Relaxed structures from a DFT study of interstitial N at the metastable form of the coincidence interface of RuAl(110) with O-terminated α-quartz SiO2(0001)

They can include metastable forms and reference structures, such as a clean host or a free molecule. Learned potentials proposed many of the starting structures, and made any amorphous part.

A periodic cell (Al66NO72Ru66Si30), relaxed in r2SCAN with the first 38 atoms held:
235
Lattice="0 8.4365 0 -14.9137 0 0 -0.3775 -0.368 24.6038" pbc="T T T"
Si -12.149 1.539 21.187
Si -7.109 1.477 21.15
Si -4.589 5.694 21.161
Si -9.642 5.775 21.164
Si -2.191 1.655 21.312
Si -14.53 5.957 21.252
O -5.841 2.028 22.003
O -3.254 6.054 22.018
O -13.243 0.809 22.143
O -10.845 1.827 22.109
O -10.687 4.999 22.146
O -5.65 5.104 22.238
O -13.221 6.101 22.187
O -8.434 6.204 22.179
O -8.008 0.705 22.294
O -0.905 1.721 22.322
O -3.345 1.263 22.426
O -0.666 5.483 22.448
Al -5.066 1.272 23.49
Al -14.29 1.354 23.508
Al -2.251 5.518 23.451
Ru -9.938 3.483 23.61
Ru -6.444 3.463 23.625
Al -11.145 5.762 23.739
Ru -9.379 7.643 23.668
Ru -12.75 7.711 23.694
Ru -3.587 7.673 23.72
Al -10.987 1.09 23.755
Al -8.199 1.656 23.828
Ru -0.695 3.489 23.822
Al -8.128 5.328 23.751
Al -14.022 5.457 23.793
Ru -6.732 7.784 23.785
Al -2.129 1.328 23.922
Ru -3.637 3.45 23.909
Al -5.231 5.747 23.873
Ru -0.716 7.587 23.914
Ru -12.616 3.34 23.998
Ru -6.235 1.723 1.11
Ru -12.242 1.821 1.062
Ru -3.234 5.915 1.114
Ru -9.24 5.964 1.14
Ru -0.336 6.013 1.149
Ru -9.256 1.734 1.188
Ru -0.239 1.709 1.208
Ru -3.329 1.766 1.194
Al -7.758 3.848 1.168
Ru -12.214 5.931 1.181
Ru -6.294 5.972 1.184
Al -10.737 8.056 1.159
Al -4.748 8.062 1.202
Al -1.734 3.824 1.3
Al -13.81 3.899 1.331
Al -10.632 3.881 1.317
Al -4.838 3.873 1.257
Al -13.648 8.069 1.266
Al -7.775 8.074 1.261
Al -1.848 8.112 1.284
Al -13.678 1.741 3.332
Al -7.721 1.726 3.292
Al -1.781 1.737 3.312
Al -10.758 1.755 3.306
Al -4.798 1.755 3.316
Ru -9.209 3.837 3.345
Ru -3.274 3.844 3.323
Ru -12.22 3.861 3.346
Ru -6.287 3.865 3.308
Al -13.724 5.968 3.309
Al -10.711 5.954 3.3
Al -7.787 5.984 3.294
Al -4.733 5.956 3.261
Al -1.788 5.967 3.301
Ru -12.202 8.067 3.31
Ru -9.266 8.086 3.306
Ru -6.244 8.066 3.311
Ru -3.287 8.078 3.315
Ru -0.28 8.074 3.328
Ru -0.295 3.847 3.382
Ru -0.275 1.747 5.434
Ru -9.237 1.765 5.429
Ru -6.247 1.765 5.446
Ru -3.278 1.75 5.424
Al -4.751 3.862 5.396
Ru -9.244 5.948 5.433
Ru -12.213 5.965 5.419
Ru -6.245 5.966 5.361
Ru -3.25 5.968 5.402
Ru -0.308 5.958 5.417
Al -13.707 8.067 5.441
Al -10.736 8.075 5.424
Al -7.759 8.081 5.392
Al -4.734 8.082 5.404
Al -1.779 8.083 5.42
Ru -12.219 1.742 5.457
Al -1.796 3.847 5.465
Al -13.68 3.855 5.476
Al -10.755 3.852 5.451
Al -7.732 3.859 5.454
Al -7.671 5.98 7.444
Al -4.746 5.986 7.41
Al -7.727 1.749 7.526
Al -10.721 1.755 7.548
Al -1.789 1.761 7.489
Ru -0.275 3.849 7.55
Ru -3.309 3.864 7.545
Al -13.746 5.97 7.459
Al -10.74 5.955 7.531
Ru -9.266 8.054 7.514
Ru -6.194 8.102 7.461
Ru -3.237 8.081 7.539
Ru -0.317 8.067 7.544
Al -13.715 1.742 7.59
Al -4.726 1.756 7.596
Ru -12.205 3.861 7.646
Ru -9.205 3.859 7.582
Ru -6.219 3.855 7.567
Al -1.78 5.963 7.585
Ru -12.223 8.069 7.571
Al -7.708 8.108 9.335
Al -1.795 3.985 9.485
Al -13.762 8.113 9.543
Ru -7.704 3.995 9.634
Ru -6.076 6.047 9.635
Al -10.822 8.062 9.624
Al -4.686 8.192 9.592
Ru -9.243 1.735 9.691
Al -13.809 3.75 9.671
Al -4.8 3.796 9.711
Al -10.543 3.869 9.725
Ru -12.384 5.909 9.702
Ru -9.091 6.018 9.673
Ru -3.426 5.974 9.676
Al -1.79 7.966 9.663
Ru -6.257 1.726 9.782
Ru -0.421 1.715 9.782
Ru -3.132 1.797 9.815
Ru -0.193 5.947 9.85
Ru -12.216 1.729 9.866
Ru -10.732 6.036 11.43
Ru -6.825 8.222 11.542
Al -7.707 2.539 11.646
Ru -12.131 3.768 11.602
Ru -9.11 8.058 11.58
Al -1.935 5.73 11.708
Al -4.636 1.636 11.807
Al -1.443 2.7 11.809
N -12.454 1.794 11.879
Ru -10.556 1.797 11.91
Al -7.036 5.649 11.874
Al -14.189 1.158 11.968
Al -13.538 6.326 12.12
O -2.252 4.1 12.685
O -4.95 0.159 12.773
O -7.302 4.166 12.801
O -14.506 8.022 12.854
O -13.551 4.705 12.977
O -12.034 6.808 13.04
O -8.85 2.381 13.069
O -14.96 2.457 13.119
O -4.514 2.81 13.083
O -1.863 6.711 13.137
O -10.173 0.238 13.195
O -6.632 6.73 13.255
Si -3.433 3.705 13.811
Si -0.865 7.683 13.887
Si -14.064 3.553 13.998
Si -8.298 3.603 13.976
Si -11.206 7.758 14.044
Si -5.789 7.915 13.985
O -1.683 0.541 14.426
O -9.421 4.616 14.52
O -4.137 4.99 14.462
O -6.809 0.548 14.651
O -12.252 0.264 14.826
O -12.871 2.797 14.816
O -2.656 2.906 14.982
O -14.957 4.363 15.069
O -10.283 6.986 15.125
O -7.422 3.073 15.215
O -15.051 7.014 15.166
O -4.86 7.365 15.181
Si -2.066 1.563 15.627
Si -12.265 1.592 15.734
Si -9.601 5.675 15.747
Si -4.415 5.923 15.745
Si -7.025 1.628 15.823
Si -14.616 5.683 15.942
O -10.764 1.885 16.28
O -13.044 5.786 16.299
O -8.143 5.947 16.387
O -0.731 1.927 16.452
O -5.657 1.83 16.641
O -3.037 6.11 16.563
O -3.142 0.963 16.671
O -5.581 5.315 16.699
O -8.24 1.138 16.76
O -10.585 5.114 16.905
O -13.194 1.292 17.021
O -0.533 5.552 17.308
Si -9.685 1.423 17.416
Si -4.473 1.225 17.546
Si -12.038 5.461 17.527
Si -7.007 5.49 17.454
Si -14.669 1.461 17.641
Si -2.074 5.632 17.757
O -10.105 0.036 18.13
O -4.913 -0.184 18.183
O -7.423 4.102 18.183
O -2.511 4.162 18.236
O -0.298 0.07 18.26
O -12.582 4.166 18.319
O -9.57 2.607 18.51
O -11.985 6.715 18.548
O -6.911 6.636 18.592
O -4.213 2.265 18.76
O -14.622 2.569 18.819
O -2.126 6.697 18.973
Si -8.507 3.559 19.269
Si -5.943 7.708 19.302
Si -11.044 7.818 19.272
Si -3.437 3.522 19.381
Si -13.582 3.627 19.464
Si -1.142 7.87 19.478
O -6.799 0.485 19.918
O -11.917 0.574 19.912
O -4.437 4.643 19.941
O -9.254 4.822 19.924
O -14.433 4.836 20.11
O -2.073 0.547 20.169
O -7.826 2.75 20.476
O -10.217 7.123 20.469
O -5.118 7.067 20.516
O -12.735 2.941 20.642
O -2.504 3.067 20.628
O -15.024 7.329 20.592

A periodic cell (Al66NO72Ru66Si30), relaxed in r2SCAN with the first 38 atoms held:
235
Lattice="0 8.4365 0 -14.9137 0 0 -0.3775 -0.368 24.6038" pbc="T T T"
Si -12.149 1.539 21.187
Si -7.109 1.477 21.15
Si -4.589 5.694 21.161
Si -9.642 5.775 21.164
Si -2.191 1.655 21.312
Si -14.53 5.957 21.252
O -5.841 2.028 22.003
O -3.254 6.054 22.018
O -13.243 0.809 22.143
O -10.845 1.827 22.109
O -10.687 4.999 22.146
O -5.65 5.104 22.238
O -13.221 6.101 22.187
O -8.434 6.204 22.179
O -8.008 0.705 22.294
O -0.905 1.721 22.322
O -3.345 1.263 22.426
O -0.666 5.483 22.448
Al -5.066 1.272 23.49
Al -14.29 1.354 23.508
Al -2.251 5.518 23.451
Ru -9.938 3.483 23.61
Ru -6.444 3.463 23.625
Al -11.145 5.762 23.739
Ru -9.379 7.643 23.668
Ru -12.75 7.711 23.694
Ru -3.587 7.673 23.72
Al -10.987 1.09 23.755
Al -8.199 1.656 23.828
Ru -0.695 3.489 23.822
Al -8.128 5.328 23.751
Al -14.022 5.457 23.793
Ru -6.732 7.784 23.785
Al -2.129 1.328 23.922
Ru -3.637 3.45 23.909
Al -5.231 5.747 23.873
Ru -0.716 7.587 23.914
Ru -12.616 3.34 23.998
Ru -6.239 1.72 1.112
Ru -12.244 1.821 1.06
Ru -3.238 5.913 1.119
Ru -9.241 5.963 1.143
Ru -9.259 1.732 1.189
Ru -0.242 1.708 1.207
Ru -3.334 1.764 1.193
Al -7.761 3.847 1.17
Ru -12.215 5.932 1.184
Ru -6.297 5.969 1.187
Ru -0.34 6.012 1.15
Al -10.738 8.055 1.16
Al -4.752 8.059 1.207
Al -1.739 3.823 1.299
Al -13.813 3.899 1.331
Al -10.633 3.88 1.317
Al -4.843 3.87 1.26
Al -13.653 8.067 1.266
Al -7.776 8.072 1.264
Al -1.853 8.11 1.284
Al -13.684 1.738 3.324
Al -7.729 1.723 3.297
Al -1.79 1.734 3.305
Al -10.761 1.752 3.305
Al -4.804 1.75 3.315
Ru -9.215 3.834 3.348
Ru -3.281 3.843 3.325
Ru -12.224 3.858 3.345
Ru -6.295 3.862 3.314
Al -13.732 5.966 3.311
Al -10.712 5.952 3.307
Al -7.791 5.98 3.306
Al -4.746 5.953 3.275
Al -1.791 5.963 3.312
Ru -12.207 8.063 3.309
Ru -9.269 8.084 3.31
Ru -6.252 8.061 3.32
Ru -3.293 8.072 3.32
Ru -0.288 8.07 3.329
Ru -0.302 3.844 3.38
Ru -12.228 1.73 5.444
Ru -3.285 1.744 5.42
Ru -0.29 1.74 5.422
Ru -9.25 1.76 5.438
Ru -6.253 1.757 5.449
Al -4.759 3.857 5.393
Ru -9.25 5.946 5.446
Ru -12.226 5.956 5.419
Ru -6.261 5.958 5.391
Ru -3.262 5.962 5.413
Ru -0.307 5.953 5.431
Al -13.718 8.06 5.439
Al -10.74 8.067 5.426
Al -7.773 8.076 5.409
Al -4.745 8.073 5.411
Al -1.788 8.073 5.426
Al -13.693 3.847 5.47
Al -10.758 3.846 5.453
Al -1.803 3.846 5.465
Al -7.747 3.853 5.462
Al -4.756 5.98 7.437
Al -13.739 1.727 7.545
Al -10.757 1.745 7.544
Al -7.74 1.74 7.513
Al -1.797 1.753 7.487
Ru -0.283 3.843 7.547
Ru -3.322 3.854 7.542
Al -10.77 5.947 7.536
Al -13.735 5.952 7.5
Al -7.717 5.985 7.501
Ru -9.287 8.057 7.536
Ru -6.205 8.088 7.475
Ru -3.248 8.075 7.543
Ru -0.326 8.057 7.546
Al -4.73 1.743 7.588
Ru -12.223 3.837 7.623
Ru -6.23 3.85 7.568
Ru -9.22 3.872 7.605
Al -1.792 5.955 7.59
Ru -12.237 8.056 7.559
Al -7.709 8.092 9.35
Al -1.799 3.966 9.489
Al -13.75 8.068 9.541
Ru -7.659 3.931 9.632
Al -4.704 8.161 9.607
Ru -9.262 1.722 9.669
Al -13.788 3.781 9.685
Al -10.607 3.833 9.695
Al -4.781 3.811 9.722
Ru -9.204 6.004 9.744
Ru -6.139 6.005 9.658
Ru -3.423 5.967 9.685
Al -1.8 7.977 9.667
Al -10.857 8.06 9.677
Ru -12.272 1.714 9.778
Ru -0.4 1.728 9.763
Ru -6.254 1.758 9.76
Ru -3.135 1.782 9.801
Ru -12.306 5.908 9.755
Ru -0.223 5.949 9.81
Ru -6.73 -0.138 11.521
Ru -9.047 8.05 11.556
Al -7.814 2.445 11.692
Ru -12.106 3.676 11.683
Al -1.888 5.722 11.695
Ru -10.817 5.779 11.724
Al -4.595 1.641 11.809
Ru -10.762 1.703 11.765
Al -1.361 2.666 11.823
N -8.972 6.069 11.751
Al -13.911 1.274 11.852
Al -7.12 5.587 11.96
Al -13.599 6.351 12.063
O -2.171 4.091 12.685
O -4.895 0.177 12.796
O -7.265 4.037 12.831
O -14.417 8.109 12.763
O -13.595 4.7 12.908
O -10.321 0.216 13.075
O -14.849 2.427 13.089
O -8.993 2.399 13.087
O -4.456 2.832 13.059
O -12.108 6.706 13.134
O -1.755 6.753 13.081
O -6.601 6.739 13.224
Si -3.377 3.718 13.799
Si -0.765 7.754 13.812
Si -14.021 3.564 13.982
Si -8.342 3.565 13.988
Si -11.255 7.748 14.041
Si -5.777 7.918 13.972
O -1.62 0.576 14.386
O -4.076 5.013 14.438
O -9.407 4.652 14.52
O -6.813 0.544 14.632
O -12.277 0.28 14.823
O -12.823 2.837 14.829
O -2.62 2.918 14.982
O -14.924 4.375 15.046
O -14.956 7.048 15.08
O -10.256 7.031 15.096
O -4.864 7.366 15.18
O -7.494 3.038 15.252
Si -2.03 1.565 15.608
Si -12.237 1.61 15.734
Si -9.583 5.715 15.737
Si -4.406 5.923 15.729
Si -7.026 1.603 15.826
Si -14.586 5.716 15.893
O -10.723 1.861 16.263
O -13.022 5.797 16.287
O -0.702 1.923 16.445
O -8.129 5.982 16.383
O -3.118 0.954 16.636
O -5.636 1.819 16.609
O -3.048 6.12 16.571
O -5.579 5.292 16.661
O -8.204 1.082 16.794
O -10.569 5.16 16.899
O -13.16 1.322 17.028
O -0.528 5.615 17.247
Si -9.657 1.405 17.417
Si -6.992 5.498 17.438
Si -4.445 1.234 17.518
Si -12.027 5.477 17.523
Si -14.641 1.475 17.641
Si -2.054 5.658 17.741
O -10.103 0.03 18.138
O -4.881 -0.16 18.192
O -7.418 4.118 18.178
O -2.458 4.188 18.248
O -15.175 0.086 18.27
O -12.56 4.177 18.317
O -9.551 2.606 18.494
O -6.87 6.643 18.572
O -11.995 6.724 18.552
O -4.178 2.296 18.71
O -14.61 2.59 18.81
O -2.101 6.718 18.959
Si -8.498 3.565 19.262
Si -5.92 7.72 19.298
Si -11.047 7.819 19.277
Si -3.411 3.54 19.368
Si -13.566 3.639 19.459
Si -1.121 7.885 19.477
O -6.79 0.485 19.919
O -11.918 0.577 19.912
O -4.422 4.651 19.934
O -9.252 4.821 19.924
O -14.422 4.847 20.101
O -2.063 0.555 20.164
O -7.82 2.751 20.469
O -10.222 7.122 20.473
O -5.11 7.072 20.518
O -12.731 2.944 20.641
O -2.503 3.067 20.627
O -15.019 7.335 20.601

A periodic cell (Al66NO72Ru66Si30), relaxed in r2SCAN with the first 38 atoms held:
235
Lattice="0 8.4365 0 -14.9137 0 0 -0.3775 -0.368 24.6038" pbc="T T T"
Si -12.149 1.539 21.187
Si -7.109 1.477 21.15
Si -4.589 5.694 21.161
Si -9.642 5.775 21.164
Si -2.191 1.655 21.312
Si -14.53 5.957 21.252
O -5.841 2.028 22.003
O -3.254 6.054 22.018
O -13.243 0.809 22.143
O -10.845 1.827 22.109
O -10.687 4.999 22.146
O -5.65 5.104 22.238
O -13.221 6.101 22.187
O -8.434 6.204 22.179
O -8.008 0.705 22.294
O -0.905 1.721 22.322
O -3.345 1.263 22.426
O -0.666 5.483 22.448
Al -5.066 1.272 23.49
Al -14.29 1.354 23.508
Al -2.251 5.518 23.451
Ru -9.938 3.483 23.61
Ru -6.444 3.463 23.625
Al -11.145 5.762 23.739
Ru -9.379 7.643 23.668
Ru -12.75 7.711 23.694
Ru -3.587 7.673 23.72
Al -10.987 1.09 23.755
Al -8.199 1.656 23.828
Ru -0.695 3.489 23.822
Al -8.128 5.328 23.751
Al -14.022 5.457 23.793
Ru -6.732 7.784 23.785
Al -2.129 1.328 23.922
Ru -3.637 3.45 23.909
Al -5.231 5.747 23.873
Ru -0.716 7.587 23.914
Ru -12.616 3.34 23.998
Ru -6.239 1.721 1.113
Ru -12.249 1.822 1.059
Ru -3.24 5.914 1.12
Ru -9.243 5.965 1.141
Ru -9.261 1.733 1.186
Ru -0.246 1.708 1.209
Ru -3.335 1.763 1.195
Al -7.764 3.847 1.17
Ru -12.219 5.933 1.182
Ru -6.299 5.969 1.185
Ru -0.343 6.014 1.152
Al -10.744 8.056 1.161
Al -4.753 8.059 1.207
Al -1.743 3.825 1.303
Al -13.82 3.9 1.331
Al -10.636 3.881 1.316
Al -4.842 3.871 1.26
Al -13.657 8.068 1.267
Al -7.776 8.073 1.264
Al -1.856 8.111 1.288
Al -13.701 1.741 3.332
Al -7.739 1.724 3.289
Al -1.798 1.737 3.309
Al -10.764 1.752 3.299
Al -4.799 1.754 3.323
Ru -9.221 3.837 3.346
Ru -3.286 3.848 3.333
Ru -12.234 3.856 3.341
Ru -6.296 3.861 3.312
Al -13.737 5.967 3.31
Al -10.726 5.953 3.299
Al -7.788 5.98 3.3
Al -4.749 5.954 3.273
Al -1.8 5.965 3.309
Ru -12.22 8.067 3.313
Ru -9.275 8.08 3.305
Ru -6.251 8.066 3.322
Ru -3.299 8.075 3.326
Ru -0.296 8.072 3.336
Ru -0.311 3.85 3.384
Ru -12.237 1.732 5.437
Ru -3.283 1.748 5.438
Ru -0.311 1.746 5.437
Ru -9.258 1.759 5.434
Ru -6.269 1.758 5.434
Al -10.777 3.849 5.441
Al -4.768 3.857 5.406
Ru -9.262 5.942 5.428
Ru -12.238 5.965 5.417
Ru -6.255 5.966 5.381
Ru -3.266 5.973 5.422
Ru -0.324 5.962 5.429
Al -10.751 8.069 5.418
Al -7.78 8.074 5.397
Al -4.738 8.083 5.431
Al -1.799 8.079 5.443
Al -13.701 3.853 5.467
Al -7.744 3.857 5.453
Al -1.813 3.852 5.474
Al -13.745 8.068 5.457
Al -4.751 5.986 7.448
Al -13.743 1.731 7.525
Al -10.779 1.744 7.542
Al -7.742 1.735 7.522
Al -1.803 1.782 7.542
Al -10.753 5.948 7.521
Al -13.76 5.972 7.486
Al -7.723 5.972 7.456
Ru -9.298 8.056 7.513
Ru -6.226 8.082 7.467
Al -4.775 1.746 7.552
Ru -9.233 3.839 7.571
Ru -12.229 3.861 7.62
Ru -6.255 3.855 7.571
Ru -3.329 3.857 7.554
Ru -0.285 3.855 7.55
Al -1.804 5.96 7.613
Ru -12.248 8.052 7.553
Ru -3.235 8.092 7.599
Ru -0.369 8.072 7.594
Al -7.749 8.067 9.345
Al -1.786 3.965 9.508
Al -13.753 8.079 9.538
Ru -7.765 3.945 9.636
Ru -6.163 6.007 9.618
Al -4.752 8.125 9.585
Ru -9.291 1.684 9.665
Al -13.776 3.809 9.705
Al -10.596 3.806 9.683
Al -4.851 3.825 9.713
Ru -12.302 5.907 9.718
Ru -9.193 5.982 9.706
Ru -3.414 5.953 9.72
Al -10.877 8.057 9.658
Ru -12.295 1.735 9.761
Ru -6.28 1.713 9.78
Ru -3.241 1.815 9.765
Ru -0.364 1.794 9.775
Ru -0.202 5.972 9.816
Al -1.81 7.999 9.897
N -1.868 1.033 11.144
Ru -6.869 8.225 11.542
Ru -10.709 5.841 11.563
Ru -9.176 8.027 11.567
Al -7.845 2.451 11.653
Ru -12.049 3.743 11.69
Al -1.845 5.676 11.708
Al -4.718 1.603 11.804
Ru -10.819 1.721 11.802
Al -13.715 1.266 11.898
Al -1.234 2.598 11.92
Al -7.035 5.594 11.874
Al -13.496 6.367 12.082
O -2.136 4.006 12.674
O -4.955 0.123 12.766
O -7.324 4.11 12.793
O -14.352 8.1 12.752
O -13.519 4.72 12.941
O -4.427 2.77 13.044
O -10.29 0.254 13.11
O -14.724 2.402 13.116
O -9.007 2.423 13.052
O -12.01 6.731 13.104
O -1.673 6.679 13.109
O -6.666 6.703 13.236
Si -3.354 3.657 13.787
Si -0.708 7.736 13.795
Si -13.94 3.574 14.006
Si -8.356 3.583 13.961
Si -5.808 7.878 13.967
Si -11.21 7.753 14.057
O -1.574 0.542 14.388
O -4.056 4.959 14.417
O -9.416 4.667 14.507
O -6.82 0.515 14.642
O -12.249 0.278 14.835
O -12.751 2.855 14.863
O -2.596 2.875 14.977
O -14.884 4.366 15.049
O -14.885 7.05 15.071
O -10.219 7.052 15.129
O -4.87 7.312 15.147
O -7.482 3.029 15.198
Si -1.997 1.526 15.606
Si -9.56 5.718 15.743
Si -4.388 5.88 15.704
Si -12.196 1.603 15.752
Si -7.006 1.609 15.809
Si -14.551 5.715 15.89
O -10.68 1.846 16.273
O -12.989 5.779 16.291
O -0.674 1.905 16.442
O -8.093 5.96 16.367
O -3.029 6.1 16.539
O -3.094 0.925 16.634
O -5.6 1.83 16.563
O -5.551 5.257 16.656
O -8.162 1.109 16.815
O -10.535 5.159 16.911
O -13.127 1.323 17.042
O -0.509 5.623 17.234
Si -9.622 1.406 17.434
Si -6.963 5.483 17.432
Si -4.427 1.238 17.498
Si -11.996 5.475 17.53
Si -14.613 1.475 17.643
Si -2.038 5.663 17.723
O -4.885 -0.143 18.183
O -10.061 0.032 18.16
O -7.4 4.112 18.18
O -15.146 0.092 18.283
O -12.528 4.183 18.337
O -2.439 4.201 18.251
O -9.541 2.613 18.504
O -11.972 6.736 18.542
O -6.847 6.639 18.556
O -4.161 2.31 18.683
O -14.593 2.604 18.798
O -2.097 6.737 18.929
Si -8.486 3.572 19.266
Si -5.914 7.725 19.291
Si -11.031 7.827 19.28
Si -3.4 3.548 19.361
Si -13.553 3.646 19.462
Si -1.115 7.891 19.473
O -6.792 0.482 19.919
O -11.91 0.585 19.907
O -4.417 4.651 19.933
O -9.241 4.831 19.92
O -14.416 4.853 20.096
O -2.061 0.559 20.16
O -7.813 2.757 20.474
O -10.224 7.125 20.484
O -5.103 7.072 20.51
O -2.502 3.066 20.624
O -15.028 7.333 20.604
O -12.734 2.946 20.651

A periodic cell (Al66NO72Ru66Si30), relaxed in r2SCAN with the first 38 atoms held:
235
Lattice="0 8.4365 0 -14.9137 0 0 -0.3775 -0.368 24.6038" pbc="T T T"
Si -12.149 1.539 21.187
Si -7.109 1.477 21.15
Si -4.589 5.694 21.161
Si -9.642 5.775 21.164
Si -2.191 1.655 21.312
Si -14.53 5.957 21.252
O -5.841 2.028 22.003
O -3.254 6.054 22.018
O -13.243 0.809 22.143
O -10.845 1.827 22.109
O -10.687 4.999 22.146
O -5.65 5.104 22.238
O -13.221 6.101 22.187
O -8.434 6.204 22.179
O -8.008 0.705 22.294
O -0.905 1.721 22.322
O -3.345 1.263 22.426
O -0.666 5.483 22.448
Al -5.066 1.272 23.49
Al -14.29 1.354 23.508
Al -2.251 5.518 23.451
Ru -9.938 3.483 23.61
Ru -6.444 3.463 23.625
Al -11.145 5.762 23.739
Ru -9.379 7.643 23.668
Ru -12.75 7.711 23.694
Ru -3.587 7.673 23.72
Al -10.987 1.09 23.755
Al -8.199 1.656 23.828
Ru -0.695 3.489 23.822
Al -8.128 5.328 23.751
Al -14.022 5.457 23.793
Ru -6.732 7.784 23.785
Al -2.129 1.328 23.922
Ru -3.637 3.45 23.909
Al -5.231 5.747 23.873
Ru -0.716 7.587 23.914
Ru -12.616 3.34 23.998
Ru -6.236 1.717 1.11
Ru -12.245 1.819 1.059
Ru -3.235 5.912 1.119
Ru -9.24 5.96 1.142
Ru -9.257 1.73 1.187
Ru -0.242 1.706 1.207
Ru -3.331 1.762 1.194
Al -7.757 3.845 1.171
Ru -12.215 5.929 1.181
Ru -6.294 5.967 1.186
Ru -0.341 6.011 1.152
Al -10.738 8.054 1.161
Al -4.747 8.056 1.207
Al -1.739 3.82 1.302
Al -13.815 3.897 1.329
Al -10.633 3.878 1.315
Al -4.838 3.868 1.26
Al -13.651 8.065 1.265
Al -7.776 8.069 1.262
Al -1.852 8.108 1.288
Al -13.684 1.732 3.324
Al -10.763 1.745 3.3
Al -7.725 1.72 3.293
Al -4.797 1.744 3.316
Al -1.785 1.727 3.31
Ru -9.215 3.828 3.341
Ru -3.276 3.834 3.332
Ru -12.227 3.851 3.339
Ru -6.285 3.854 3.312
Al -10.721 5.947 3.298
Al -4.738 5.946 3.272
Al -13.727 5.96 3.31
Al -7.782 5.971 3.302
Al -1.79 5.959 3.319
Ru -12.207 8.058 3.311
Ru -9.265 8.076 3.31
Ru -6.249 8.056 3.316
Ru -3.292 8.066 3.324
Ru -0.282 8.065 3.33
Ru -0.301 3.84 3.382
Ru -12.229 1.722 5.444
Ru -9.25 1.749 5.429
Ru -6.251 1.74 5.439
Ru -3.276 1.732 5.426
Ru -0.28 1.736 5.429
Al -10.771 3.837 5.432
Al -7.733 3.843 5.438
Al -4.757 3.843 5.406
Ru -9.261 5.938 5.419
Ru -0.294 5.947 5.433
Ru -12.224 5.952 5.428
Ru -6.244 5.953 5.386
Ru -3.263 5.959 5.42
Al -13.71 8.054 5.449
Al -10.742 8.061 5.426
Al -7.76 8.064 5.41
Al -4.751 8.067 5.429
Al -1.773 8.065 5.424
Al -13.69 3.842 5.47
Al -1.793 3.842 5.472
Al -7.743 5.97 7.423
Al -10.763 1.735 7.542
Al -7.723 1.727 7.508
Al -1.789 1.75 7.489
Ru -9.232 3.837 7.542
Al -10.744 5.944 7.529
Al -13.724 5.952 7.523
Al -4.754 5.956 7.461
Ru -9.276 8.063 7.529
Ru -6.212 8.066 7.513
Ru -3.235 8.054 7.55
Al -13.722 1.723 7.568
Al -4.734 1.747 7.568
Ru -12.222 3.833 7.621
Ru -6.252 3.847 7.566
Ru -0.262 3.839 7.561
Ru -3.297 3.863 7.558
Al -1.767 5.948 7.573
Ru -12.218 8.051 7.575
Ru -0.311 8.053 7.554
Al -7.76 8.126 9.405
Al -1.774 3.975 9.499
Al -13.727 8.053 9.55
Al -4.768 3.74 9.621
Al -10.608 3.814 9.642
Ru -7.779 3.898 9.622
Ru -6.242 5.929 9.618
Al -4.633 8.289 9.55
Ru -9.276 1.704 9.675
Al -13.752 3.79 9.717
Ru -12.244 5.9 9.743
Ru -9.177 5.957 9.681
Al -10.802 8.03 9.704
Al -1.768 7.988 9.664
Ru -12.248 1.7 9.845
Ru -0.392 1.739 9.764
Ru -6.274 1.754 9.795
Ru -3.089 1.803 9.83
Ru -0.232 5.949 9.836
Ru -3.451 5.994 9.8
N -4.955 6.696 10.815
Ru -6.371 7.937 11.412
Ru -10.616 5.765 11.647
Ru -9.041 7.957 11.58
Al -7.815 2.461 11.679
Ru -11.909 3.774 11.743
Al -13.939 1.243 11.833
Ru -10.679 1.743 11.77
Al -4.651 1.692 11.813
Al -1.369 2.671 11.828
Al -1.813 5.723 11.751
Al -7.672 5.782 12.008
Al -13.51 6.324 12.025
O -2.16 4.099 12.707
O -7.465 4.185 12.771
O -14.399 8.134 12.781
O -5.019 0.271 12.881
O -13.477 4.691 12.915
O -10.268 0.21 13.027
O -12.029 6.742 13.037
O -8.882 2.292 13.141
O -14.802 2.455 13.054
O -4.481 2.89 13.055
O -1.735 6.767 13.122
O -6.679 6.698 13.274
Si -3.386 3.743 13.807
Si -0.737 7.778 13.828
Si -13.987 3.577 13.973
Si -8.355 3.554 13.998
Si -11.2 7.737 13.994
Si -5.891 7.911 14.022
O -1.597 0.609 14.382
O -4.059 5.048 14.446
O -9.475 4.571 14.563
O -6.927 0.52 14.688
O -12.213 0.281 14.781
O -12.817 2.823 14.826
O -2.644 2.926 14.99
O -14.91 4.409 15
O -10.237 7.008 15.073
O -14.934 7.086 15.109
O -7.415 3.082 15.218
O -4.93 7.371 15.2
Si -2.03 1.58 15.611
Si -12.228 1.589 15.721
Si -9.596 5.692 15.742
Si -4.423 5.939 15.738
Si -7.032 1.638 15.841
Si -14.585 5.73 15.888
O -10.733 1.873 16.281
O -13.024 5.79 16.294
O -0.705 1.951 16.45
O -8.126 5.951 16.358
O -3.107 0.948 16.639
O -5.618 1.811 16.586
O -3.068 6.157 16.584
O -5.577 5.276 16.673
O -8.206 1.184 16.843
O -10.569 5.18 16.928
O -13.172 1.279 16.995
O -0.545 5.598 17.225
Si -9.677 1.433 17.446
Si -6.998 5.484 17.432
Si -4.44 1.226 17.513
Si -12.034 5.485 17.537
Si -14.64 1.468 17.63
Si -2.067 5.662 17.735
O -10.098 0.036 18.143
O -4.89 -0.164 18.186
O -7.435 4.105 18.171
O -2.479 4.19 18.232
O -15.188 0.085 18.259
O -12.558 4.182 18.33
O -9.601 2.624 18.536
O -6.883 6.642 18.558
O -12.008 6.738 18.558
O -4.183 2.29 18.708
O -14.589 2.577 18.804
O -2.094 6.708 18.965
Si -8.509 3.566 19.27
Si -5.93 7.715 19.29
Si -11.047 7.824 19.279
Si -3.416 3.537 19.362
Si -13.565 3.637 19.466
Si -1.12 7.883 19.476
O -6.794 0.481 19.919
O -11.918 0.585 19.907
O -4.424 4.644 19.939
O -9.243 4.834 19.924
O -14.43 4.841 20.104
O -2.063 0.549 20.168
O -7.821 2.75 20.468
O -10.227 7.122 20.475
O -5.117 7.064 20.508
O -2.498 3.063 20.615
O -15.01 7.336 20.594
O -12.732 2.947 20.652
